Relaxed structures from a DFT study of the reaction O-H* + MgCp2 → O-Mg(C5H5)* + CpH (first ligand exchange) on hydroxylated α-Al2O3(0001), with 15.3 bridging OH per nm²

They can include metastable forms and reference structures, such as a clean host or a free molecule. Learned potentials proposed many of the starting structures, and made any amorphous part.

A slab (Al49C5H25MgO84), relaxed in r2SCAN+rVV10 with the first 35 atoms held:
164
Lattice="12.5758 0 0 -6.2879 10.891 0 0 0 25" pbc="T T F"
Al 0.001 0 6
Al 8.085 1.556 6
Al 3.594 3.112 6
Al -0.897 4.668 6
Al 7.187 6.224 6
Al 2.696 7.78 6
Al -1.796 9.335 6
O 11.002 0.59 6.137
O 1.299 1.069 6.137
O 3.871 1.453 6.137
O 6.511 2.146 6.137
O 9.383 2.625 6.137
O -0.621 3.009 6.137
O 2.019 3.702 6.137
O 4.892 4.181 6.137
O 7.464 4.565 6.137
O -2.472 5.258 6.137
O 0.401 5.737 6.137
O 2.972 6.121 6.137
O 5.612 6.814 6.137
O -4.091 7.293 6.137
O -1.519 7.677 6.137
O 1.121 8.369 6.137
O 3.994 8.848 6.137
O 6.565 9.233 6.137
O -3.37 9.925 6.137
O -0.498 10.404 6.137
O 2.074 10.789 6.137
Al 5.391 1.038 7.002
Al 0.899 2.594 7.002
Al 8.984 4.149 7.002
Al 4.492 5.705 7.002
Al 0.001 7.261 7.002
Al -4.491 8.817 7.002
Al 3.594 10.373 7.002
Al 2.696 0.521 7.28
Al 10.782 2.076 7.28
Al 6.285 3.632 7.282
Al 1.798 5.185 7.283
Al -2.693 6.742 7.279
Al 5.39 8.299 7.281
Al 0.898 9.853 7.28
O 4.276 0.063 8.279
O 6.788 0.559 8.279
O 9.595 0.933 8.28
O -0.217 1.62 8.279
O 2.3 2.11 8.273
O 5.104 2.489 8.28
O 7.866 3.18 8.283
O 10.381 3.671 8.277
O 0.614 4.043 8.273
O 3.378 4.737 8.283
O 5.892 5.232 8.28
O 8.699 5.6 8.278
O -1.113 6.286 8.281
O 1.399 6.782 8.276
O 4.21 7.161 8.282
O 6.967 7.844 8.285
O -3.093 8.337 8.276
O -0.284 8.712 8.276
O 2.48 9.403 8.283
O 4.991 9.895 8.279
O -4.774 10.266 8.277
Al 0.003 0.001 9.149
Al 8.083 1.557 9.144
Al 7.187 6.221 9.146
Al 2.695 7.778 9.146
Al -1.793 9.332 9.146
Al 3.589 3.111 9.169
Al -0.89 4.662 9.155
Al 5.379 1.041 9.607
Al 0.902 2.595 9.612
Al 8.985 4.153 9.607
Al 4.476 5.709 9.621
Al 0.002 7.246 9.614
Al -4.49 8.821 9.606
Al 3.589 10.378 9.611
O 2.208 3.576 10.446
O 8.351 0.127 10.471
O 11.184 0.477 10.469
O 1.115 0.962 10.465
O 3.878 1.67 10.473
O 6.691 2.037 10.468
O 9.198 2.519 10.458
O -0.626 3.227 10.458
O 4.716 4.085 10.459
O 7.46 4.802 10.466
O -2.287 5.142 10.463
O 0.221 5.622 10.472
O 2.969 6.368 10.47
O 5.781 6.702 10.502
O 8.303 7.188 10.459
O -1.521 7.894 10.457
O 1.3 8.269 10.453
O 3.808 8.755 10.48
O 6.566 9.461 10.457
O -3.186 9.808 10.465
O -0.691 10.301 10.468
Al 2.708 0.52 11.39
Al 10.784 2.073 11.384
Al 6.282 3.644 11.356
Al 1.829 5.156 11.435
Al -2.681 6.728 11.384
Al 5.4 8.32 11.373
Al 0.885 9.858 11.37
Al -0.012 0.033 11.72
Al 8.072 1.592 11.708
Al -0.913 4.682 11.727
Al 7.197 6.274 11.716
Al 2.642 7.799 11.706
Al -1.832 9.321 11.715
Al 3.566 3.159 11.766
O -0.273 8.897 12.547
H 4.896 0.423 12.646
O 6.881 0.509 12.615
O 9.591 1.092 12.567
O -0.428 1.545 12.624
O 2.468 1.966 12.614
H 0.309 2.18 12.65
O 5.142 2.82 12.628
O 7.682 3.127 12.597
O 10.514 3.552 12.596
H 8.46 3.712 12.607
O 0.597 4.184 12.573
O 3.135 4.648 12.584
O 8.719 5.765 12.563
O -1.317 6.206 12.623
O 1.511 6.691 12.603
H -0.541 6.792 12.634
O 6.77 7.787 12.609
O -2.95 8.201 12.603
H 7.511 8.416 12.644
O 2.252 9.343 12.617
O 5.157 9.784 12.624
H 2.99 9.976 12.633
O -4.765 10.427 12.567
O -2.226 10.828 12.643
O 6.107 5.155 12.689
O 4.185 7.393 12.663
H 5.548 2.011 12.949
H -1.689 3.29 13.441
H 6.616 4.684 13.365
H -2.575 7.929 13.444
H 4.205 7.974 13.434
H 5.605 9.504 13.428
H 7.246 0.212 13.454
H 9.771 1.341 13.474
H 2.839 1.731 13.467
H 0.872 4.352 13.474
H 8.887 6.008 13.473
H 1.809 6.453 13.487
H -0.049 8.997 13.47
H -4.598 10.703 13.469
Mg 4.376 5.594 13.633
H 3.588 8.054 15.613
H 1.964 5.926 15.746
C 3.046 5.897 15.72
C 5.239 6.558 15.712
C 3.906 7.02 15.659
H 6.128 7.172 15.682
C 3.85 4.739 15.827
C 5.204 5.145 15.82
H 3.493 3.722 15.9
H 6.061 4.491 15.916

A slab (Al49C5H25MgO84), relaxed in r2SCAN+rVV10 with the first 35 atoms held:
164
Lattice="12.5758 0 0 -6.2879 10.891 0 0 0 25" pbc="T T F"
Al 0.001 0 6
Al 8.085 1.556 6
Al 3.594 3.112 6
Al -0.897 4.668 6
Al 7.187 6.224 6
Al 2.696 7.78 6
Al -1.796 9.335 6
O 11.002 0.59 6.137
O 1.299 1.069 6.137
O 3.871 1.453 6.137
O 6.511 2.146 6.137
O 9.383 2.625 6.137
O -0.621 3.009 6.137
O 2.019 3.702 6.137
O 4.892 4.181 6.137
O 7.464 4.565 6.137
O -2.472 5.258 6.137
O 0.401 5.737 6.137
O 2.972 6.121 6.137
O 5.612 6.814 6.137
O -4.091 7.293 6.137
O -1.519 7.677 6.137
O 1.121 8.369 6.137
O 3.994 8.848 6.137
O 6.565 9.233 6.137
O -3.37 9.925 6.137
O -0.498 10.404 6.137
O 2.074 10.789 6.137
Al 5.391 1.038 7.002
Al 0.899 2.594 7.002
Al 8.984 4.149 7.002
Al 4.492 5.705 7.002
Al 0.001 7.261 7.002
Al -4.491 8.817 7.002
Al 3.594 10.373 7.002
Al 2.696 0.522 7.28
Al 10.781 2.076 7.28
Al 6.285 3.632 7.281
Al 1.798 5.185 7.283
Al -2.692 6.742 7.28
Al 5.389 8.299 7.28
Al 0.898 9.853 7.279
O 4.276 0.064 8.278
O 6.788 0.559 8.278
O 9.595 0.933 8.28
O -0.217 1.619 8.278
O 2.3 2.111 8.273
O 5.104 2.489 8.28
O 7.866 3.18 8.283
O 10.381 3.671 8.277
O 0.614 4.042 8.273
O 3.378 4.738 8.283
O 5.891 5.233 8.279
O 8.699 5.6 8.278
O -1.112 6.286 8.281
O 1.4 6.782 8.277
O 4.21 7.161 8.283
O 6.967 7.844 8.285
O -3.093 8.337 8.276
O -0.283 8.712 8.276
O 2.48 9.403 8.284
O 4.991 9.895 8.279
O -4.775 10.266 8.277
Al 0.003 0.001 9.148
Al 8.083 1.557 9.144
Al 7.187 6.221 9.146
Al 2.695 7.778 9.148
Al -1.793 9.332 9.144
Al 3.589 3.111 9.169
Al -0.889 4.662 9.155
Al 5.379 1.042 9.607
Al 0.902 2.594 9.612
Al 8.986 4.153 9.606
Al 4.476 5.709 9.621
Al 0.002 7.246 9.613
Al -4.491 8.821 9.606
Al 3.589 10.377 9.612
O 2.208 3.576 10.447
O 8.351 0.127 10.471
O 11.184 0.477 10.469
O 1.115 0.962 10.465
O 3.878 1.67 10.473
O 6.692 2.036 10.468
O 9.198 2.519 10.458
O -0.625 3.226 10.458
O 4.716 4.084 10.458
O 7.46 4.801 10.465
O -2.286 5.143 10.463
O 0.222 5.621 10.472
O 2.969 6.368 10.471
O 5.781 6.702 10.503
O 8.303 7.188 10.458
O -1.521 7.894 10.457
O 1.298 8.269 10.455
O 3.807 8.754 10.481
O 6.566 9.461 10.457
O -3.186 9.809 10.463
O -0.691 10.302 10.466
Al 2.707 0.521 11.389
Al 10.784 2.074 11.385
Al 6.282 3.644 11.355
Al 1.829 5.155 11.436
Al -2.68 6.729 11.384
Al 5.4 8.32 11.374
Al 0.884 9.857 11.371
Al -0.012 0.032 11.72
Al 8.073 1.592 11.708
Al -0.912 4.683 11.726
Al 7.198 6.273 11.716
Al 2.642 7.799 11.708
Al -1.835 9.322 11.711
Al 3.566 3.158 11.766
H 4.893 0.425 12.644
O 6.885 0.507 12.621
O 9.593 1.092 12.567
O -0.427 1.544 12.625
O 2.467 1.967 12.613
O 5.143 2.816 12.625
O 7.683 3.127 12.597
O 10.515 3.552 12.595
H 8.46 3.714 12.608
O 0.597 4.183 12.573
O 3.137 4.648 12.584
O 8.72 5.764 12.562
O -1.316 6.207 12.623
O 1.509 6.689 12.601
H -0.541 6.794 12.64
O 6.768 7.785 12.61
O -2.951 8.201 12.601
H 7.511 8.413 12.649
O -0.278 8.9 12.552
O 2.251 9.344 12.614
O 5.157 9.784 12.622
H 2.991 9.975 12.631
O -4.765 10.427 12.567
O -2.226 10.828 12.642
H 0.31 2.179 12.651
O 6.108 5.152 12.686
O 4.183 7.392 12.669
H 5.551 2.009 12.948
H -1.688 3.29 13.44
H 6.619 4.684 13.362
H -2.572 7.929 13.44
H 4.21 7.97 13.442
H 5.601 9.505 13.428
H 7.263 0.209 13.454
H 9.772 1.34 13.474
H 2.836 1.734 13.468
H 0.868 4.359 13.474
H 8.888 6.011 13.471
H 1.804 6.461 13.488
H -0.093 9.063 13.475
H -4.597 10.704 13.467
Mg 4.381 5.589 13.636
C 3.338 6.607 15.681
C 4.708 6.966 15.681
H 2.504 7.297 15.653
H 5.106 7.972 15.657
H 2.349 4.615 15.818
C 4.572 4.686 15.837
C 3.257 5.2 15.784
H 6.549 5.723 15.831
C 5.47 5.781 15.777
H 4.846 3.644 15.927

A slab (Al49C5H25MgO84), relaxed in r2SCAN+rVV10 with the first 35 atoms held:
164
Lattice="12.5758 0 0 -6.2879 10.891 0 0 0 25" pbc="T T F"
Al 0.001 0 6
Al 8.085 1.556 6
Al 3.594 3.112 6
Al -0.897 4.668 6
Al 7.187 6.224 6
Al 2.696 7.78 6
Al -1.796 9.335 6
O 11.002 0.59 6.137
O 1.299 1.069 6.137
O 3.871 1.453 6.137
O 6.511 2.146 6.137
O 9.383 2.625 6.137
O -0.621 3.009 6.137
O 2.019 3.702 6.137
O 4.892 4.181 6.137
O 7.464 4.565 6.137
O -2.472 5.258 6.137
O 0.401 5.737 6.137
O 2.972 6.121 6.137
O 5.612 6.814 6.137
O -4.091 7.293 6.137
O -1.519 7.677 6.137
O 1.121 8.369 6.137
O 3.994 8.848 6.137
O 6.565 9.233 6.137
O -3.37 9.925 6.137
O -0.498 10.404 6.137
O 2.074 10.788 6.137
Al 5.39 1.038 7.002
Al 0.899 2.594 7.002
Al 8.984 4.149 7.002
Al 4.492 5.705 7.002
Al 0.001 7.261 7.002
Al -4.49 8.817 7.002
Al 3.594 10.373 7.002
Al 2.696 0.521 7.28
Al 10.781 2.076 7.28
Al 6.286 3.63 7.282
Al 1.797 5.185 7.283
Al -2.692 6.742 7.28
Al 5.389 8.299 7.28
Al 0.897 9.854 7.28
O 4.275 0.064 8.278
O 6.789 0.558 8.275
O 9.597 0.933 8.279
O -0.218 1.621 8.279
O 2.297 2.112 8.272
O 5.105 2.489 8.278
O 7.867 3.18 8.283
O 10.38 3.672 8.279
O 0.612 4.044 8.274
O 3.378 4.736 8.284
O 5.891 5.231 8.281
O 8.698 5.6 8.279
O -1.114 6.288 8.282
O 1.4 6.781 8.278
O 4.21 7.159 8.284
O 6.966 7.844 8.285
O -3.093 8.338 8.278
O -0.283 8.711 8.276
O 2.482 9.401 8.282
O 4.992 9.895 8.279
O -4.775 10.267 8.277
Al 0.003 0.003 9.148
Al 8.084 1.553 9.147
Al 7.187 6.221 9.143
Al 2.695 7.777 9.146
Al -1.791 9.333 9.149
Al 3.588 3.107 9.164
Al -0.893 4.665 9.157
Al 5.378 1.039 9.609
Al 0.896 2.598 9.612
Al 8.984 4.15 9.61
Al 4.476 5.704 9.62
Al 0 7.251 9.616
Al -4.487 8.824 9.606
Al 3.591 10.377 9.611
O 2.201 3.585 10.447
O 8.359 0.121 10.463
O 11.186 0.477 10.469
O 1.111 0.965 10.462
O 3.871 1.68 10.464
O 6.696 2.028 10.46
O 9.193 2.519 10.465
O -0.63 3.231 10.46
O 4.717 4.078 10.46
O 7.456 4.794 10.471
O -2.292 5.148 10.467
O 0.217 5.625 10.474
O 2.971 6.364 10.474
O 5.778 6.698 10.505
O 8.299 7.188 10.459
O -1.519 7.902 10.46
O 1.301 8.268 10.456
O 3.813 8.751 10.48
O 6.568 9.461 10.457
O -3.185 9.815 10.464
O -0.686 10.301 10.462
Al 2.703 0.527 11.387
Al 10.779 2.076 11.386
Al 6.28 3.611 11.353
Al 1.82 5.161 11.44
Al -2.682 6.745 11.385
Al 5.405 8.321 11.367
Al 0.89 9.857 11.383
Al -0.014 0.037 11.719
Al 8.063 1.573 11.72
Al -0.922 4.69 11.729
Al 7.191 6.261 11.707
Al 2.645 7.796 11.703
Al -1.821 9.359 11.72
Al 3.545 3.17 11.755
O 6.933 0.451 12.607
H 4.823 0.6 12.643
O 9.602 1.093 12.565
O -0.429 1.549 12.625
O 2.44 1.98 12.605
H 0.314 2.177 12.649
O 5.12 2.68 12.559
O 7.665 3.111 12.613
O 10.508 3.558 12.598
H 8.445 3.694 12.619
O 0.59 4.193 12.576
O 3.136 4.652 12.596
O 8.71 5.775 12.569
O -1.326 6.215 12.626
O 1.51 6.69 12.598
H -0.559 6.814 12.645
O 6.765 7.772 12.611
O -2.947 8.226 12.603
H 7.516 8.391 12.649
O -0.28 8.888 12.564
O 2.271 9.325 12.62
O 5.166 9.779 12.628
H 3.001 9.967 12.628
O -4.768 10.429 12.565
O -2.217 10.877 12.626
O 6.098 5.122 12.687
O 4.183 7.399 12.682
H 7.311 0.168 13.442
H 2.818 1.721 13.449
H -1.693 3.292 13.442
H 6.657 4.731 13.374
H -2.557 7.948 13.435
H 4.199 8.025 13.416
H 5.635 9.498 13.419
H 9.785 1.326 13.474
H 5.319 2.839 13.483
H 0.854 4.36 13.48
H 8.88 6.04 13.473
H 1.786 6.463 13.49
H -0.116 9.134 13.473
H -4.593 10.696 13.467
Mg 4.38 5.618 13.628
C 5.067 4.645 15.749
C 5.555 5.978 15.727
H 6.593 6.28 15.718
C 4.444 6.847 15.739
H 5.673 3.75 15.799
H 2.988 3.848 15.798
C 3.655 4.698 15.781
C 3.266 6.056 15.763
H 2.253 6.429 15.83
H 4.483 7.928 15.773

A slab (Al49C5H25MgO84), relaxed in r2SCAN+rVV10 with the first 35 atoms held:
164
Lattice="12.5758 0 0 -6.2879 10.891 0 0 0 25" pbc="T T F"
Al 0.001 0 6
Al 8.085 1.556 6
Al 3.594 3.112 6
Al -0.897 4.668 6
Al 7.187 6.224 6
Al 2.696 7.78 6
Al -1.796 9.335 6
O 11.002 0.59 6.137
O 1.299 1.069 6.137
O 3.871 1.453 6.137
O 6.511 2.146 6.137
O 9.383 2.625 6.137
O -0.621 3.009 6.137
O 2.019 3.702 6.137
O 4.892 4.181 6.137
O 7.464 4.565 6.137
O -2.472 5.258 6.137
O 0.401 5.737 6.137
O 2.972 6.121 6.137
O 5.612 6.814 6.137
O -4.091 7.293 6.137
O -1.519 7.677 6.137
O 1.121 8.369 6.137
O 3.994 8.848 6.137
O 6.565 9.233 6.137
O -3.37 9.925 6.137
O -0.498 10.404 6.137
O 2.074 10.788 6.137
Al 5.39 1.038 7.002
Al 0.899 2.594 7.002
Al 8.984 4.149 7.002
Al 4.492 5.705 7.002
Al 0.001 7.261 7.002
Al -4.49 8.817 7.002
Al 3.594 10.373 7.002
Al 2.694 0.518 7.282
Al 10.781 2.075 7.279
Al 6.29 3.631 7.28
Al 1.795 5.187 7.279
Al -2.693 6.743 7.283
Al 5.392 8.298 7.283
Al 0.897 9.854 7.282
O 4.274 0.066 8.281
O 6.787 0.557 8.281
O 9.595 0.929 8.276
O -0.221 1.621 8.269
O 2.297 2.116 8.273
O 5.11 2.491 8.277
O 7.868 3.176 8.287
O 10.382 3.67 8.278
O 0.611 4.046 8.271
O 3.388 4.736 8.273
O 5.898 5.227 8.282
O 8.702 5.598 8.283
O -1.118 6.293 8.279
O 1.401 6.784 8.278
O 4.213 7.155 8.286
O 6.969 7.841 8.286
O -3.094 8.341 8.285
O -0.287 8.716 8.282
O 2.48 9.398 8.283
O 4.991 9.889 8.279
O -4.777 10.263 8.276
Al 0.001 0.003 9.143
Al 8.088 1.549 9.147
Al 3.597 3.114 9.141
Al -0.898 4.669 9.156
Al 7.197 6.224 9.152
Al 2.695 7.775 9.155
Al -1.803 9.339 9.162
Al 5.376 1.032 9.611
Al 0.9 2.59 9.606
Al 8.995 4.144 9.615
Al 4.496 5.699 9.601
Al -0.01 7.275 9.61
Al -4.486 8.826 9.625
Al 3.587 10.364 9.611
O 1.082 0.945 10.433
O 3.865 1.679 10.448
O 2.213 3.636 10.416
O 0.203 5.639 10.446
O 8.357 0.116 10.466
O 11.175 0.462 10.461
O 6.692 2.024 10.473
O 9.21 2.511 10.466
O -0.613 3.222 10.457
O 4.721 4.079 10.476
O 7.468 4.786 10.478
O -2.28 5.131 10.476
O 2.976 6.338 10.465
O 5.799 6.678 10.492
O 8.306 7.183 10.473
O -1.526 7.91 10.465
O 1.303 8.263 10.47
O 3.805 8.732 10.474
O 6.559 9.434 10.473
O -3.204 9.834 10.497
O -0.699 10.307 10.479
Al 6.3 3.607 11.346
Al 1.768 5.206 11.348
Al 10.813 2.063 11.393
Al -2.667 6.73 11.39
Al 5.39 8.277 11.392
Al 0.884 9.862 11.401
Al 2.635 0.598 11.456
Al 8.099 1.563 11.715
Al 3.502 3.062 11.697
Al -0.866 4.657 11.746
Al 7.186 6.25 11.725
Al 2.665 7.812 11.735
Al -1.84 9.38 11.73
Al 6.241 10.86 11.705
H 3.841 5.484 12.373
O 4.084 0.04 12.61
O 6.94 0.482 12.608
O 9.629 1.093 12.571
O -0.406 1.491 12.623
H 0.48 1.911 12.648
O 2.347 2.058 12.559
O 5.092 2.742 12.647
O 7.702 3.097 12.601
O -1.996 3.534 12.625
H 8.483 3.678 12.599
O 0.706 4.287 12.588
O 3.307 4.697 12.616
O 8.72 5.763 12.578
O -1.297 6.196 12.612
O 1.541 6.667 12.566
H -0.538 6.802 12.644
O 4.214 7.267 12.558
O 6.757 7.748 12.64
O -2.926 8.215 12.634
O -0.289 8.902 12.575
O 2.264 9.327 12.637
O 5.112 9.735 12.601
O -4.813 10.473 12.646
H 1.157 3.424 12.724
O 6.135 5.062 12.739
H 7.499 8.372 12.711
H 3.016 9.943 12.667
H 5.246 1.788 12.776
H 6.832 4.693 13.309
H 1.503 0.146 13.427
H 1.722 6.31 13.437
H -2.498 7.901 13.435
H 5.498 9.491 13.446
H 3.72 0.007 13.495
H 7.287 0.221 13.464
H 9.786 1.356 13.478
H -1.587 3.264 13.452
H 8.892 6.033 13.481
H 4.39 7.467 13.48
H -0.097 9.134 13.483
Mg 4.699 4.209 13.997
H 6.158 6.249 15.797
C 4.092 5.422 15.938
C 5.506 5.392 15.899
H 3.471 6.307 15.904
H 6.94 3.686 16.008
C 5.919 4.042 16.001
C 4.756 3.237 16.113
H 2.594 3.779 16.13
C 3.627 4.089 16.074
H 4.734 2.162 16.219
